Relaxed structures: Ge0.875Sn0.125/Si0.78125Ge0.125Sn0.09375 on Ge0.96875Sn0.03125(001)

Each layer is strained to the substrate's lattice, and an alloy is one quasirandom cell.

A superlattice of the two layers (Ge50Si36Sn10), relaxed in r2SCAN:
96
Lattice="8.0299 0 0 0 8.0299 0 0 0 33.8864" pbc="T T T"
Ge 4.054 7.997 0.742
Ge 4.097 4.029 0.774
Ge 7.953 4.031 0.768
Ge 7.997 7.996 0.751
Ge 2 4.037 2.079
Ge 2.004 7.997 2.13
Ge 6.032 7.98 2.218
Ge 6.035 4.047 2.273
Ge 1.934 2.03 3.457
Ge 6.105 1.986 3.595
Ge 2.021 5.988 3.577
Ge 6.014 6.027 3.708
Ge 0.062 2.02 5.014
Sn 3.962 2.016 5.042
Ge 0.043 6.003 5.034
Ge 3.977 5.994 5.095
Ge 0.116 8.022 6.403
Ge 0.034 4.019 6.486
Ge 3.885 7.95 6.531
Ge 3.994 4.073 6.614
Sn 6.053 0.051 7.913
Ge 6.064 3.987 7.929
Ge 1.976 4.046 8.014
Ge 1.96 7.993 8.003
Ge 1.925 2.002 9.371
Ge 6.118 2.105 9.454
Ge 1.983 6.025 9.497
Sn 6.022 5.951 9.596
Ge 0.037 2.032 10.924
Sn 3.991 2.023 10.934
Ge 0.111 6.017 11.035
Ge 3.884 6.015 11.057
Ge 0.026 0.017 12.38
Ge 0.069 4.014 12.404
Ge 3.942 4.073 12.516
Ge 3.983 7.979 12.504
Ge 6.054 4.042 13.763
Ge 6.061 8.013 13.825
Ge 1.959 0.007 13.902
Ge 1.966 4.024 13.957
Ge 6.106 2.047 15.17
Ge 6.055 5.992 15.231
Ge 1.902 2 15.324
Ge 1.974 6.046 15.368
Sn 4.058 2.013 16.743
Ge 4.079 6.031 16.687
Ge 7.962 2.042 16.767
Ge 7.962 6.011 16.75
Si 4.19 7.919 18.134
Si 7.868 8.022 18.067
Ge 4.043 4.135 18.241
Si 7.992 4.052 18.185
Sn 1.997 7.935 19.419
Si 1.969 4.129 19.489
Si 6.054 4.048 19.607
Si 6.048 7.999 19.577
Si 6.028 2.004 20.89
Sn 2.002 2.103 21.01
Ge 2.005 5.936 21.032
Si 6.031 6.026 20.959
Si 4.175 1.992 22.345
Si 4.058 6.029 22.325
Si 7.868 2.013 22.373
Ge 7.988 6.007 22.398
Si 4.062 0.01 23.662
Si 7.99 0.043 23.699
Ge 4.08 3.999 23.688
Si 7.976 3.963 23.722
Si 2.012 0.126 24.929
Si 1.99 3.886 24.964
Si 6.049 4.015 25.087
Si 6.025 8.025 25.061
Si 2.007 1.995 26.388
Si 6.027 2.018 26.374
Sn 1.998 6.033 26.391
Si 6.034 6.008 26.367
Si 4.044 1.998 27.692
Si 8.003 2.016 27.728
Si 4.172 6.032 27.775
Si 7.872 6.014 27.811
Si 4.178 0.018 29.011
Si 7.872 0.011 29.039
Ge 4.059 3.999 29.107
Si 7.985 4.009 29.119
Si 1.987 4.081 30.384
Sn 2.02 7.952 30.361
Si 6.014 0.034 30.501
Si 6.042 3.978 30.529
Si 5.992 6.021 31.792
Si 6.025 2.001 31.895
Ge 2.045 5.904 31.909
Sn 2.001 2.105 31.973
Si 4.081 5.991 33.228
Ge 7.969 6.001 33.192
Si 4.158 2.016 33.337
Si 7.884 2.008 33.351
